Relaxed crystal structures

YFeCo4 (P-6m2), relaxed in r2SCAN:
{"group": "P-6m2", "cell": {"a": 5.013, "c": 3.862}, "sites": [["Y", "1a", 0, 0, 0], ["Fe", "1c", "1/3", "2/3", 0], ["Co", "1e", "2/3", "1/3", 0], ["Co", "3k", 0.5014, 0.4986, 0.5]]}

YFeCo2 (R-3m), relaxed in r2SCAN:
{"group": "R-3m", "cell": {"a": 5.132, "c": 23.548}, "sites": [["Y", "3a", 0, 0, 0], ["Y", "6c", 0, 0, 0.142], ["Fe", "3b", 0, 0, 0.5], ["Fe", "6c", 0, 0, 0.3331], ["Co", "18h", 0.4997, 0.5003, 0.0815]]}

YFe3Co2 (Cccm), relaxed in r2SCAN:
{"group": "Cccm", "cell": {"a": 5.039, "b": 8.697, "c": 7.879}, "sites": [["Y", "4a", 0, 0, 0.25], ["Fe", "8h", 0, 0.3353, 0.25], ["Fe", "4e", 0.25, 0.25, 0], ["Co", "4f", 0.25, 0.75, 0], ["Co", "4d", 0, 0.5, 0]]}

YFe3Co2 (Imm2), relaxed in r2SCAN:
{"group": "Imm2", "cell": {"a": 4.962, "b": 5.056, "c": 6.762}, "sites": [["Y", "2a", 0, 0, 0.625], ["Fe", "2b", 0, 0.5, 0.3877], ["Fe", "4d", 0, 0.2487, 0.0073], ["Co", "4c", 0.2534, 0, 0.2491]]}

YMnFe2Co2 (Imm2), relaxed in r2SCAN:
{"group": "Imm2", "cell": {"a": 4.95, "b": 5.036, "c": 6.942}, "sites": [["Y", "2a", 0, 0, 0.625], ["Mn", "2b", 0, 0.5, 0.3796], ["Fe", "4d", 0, 0.2476, 0.0046], ["Co", "4c", 0.2515, 0, 0.2505]]}
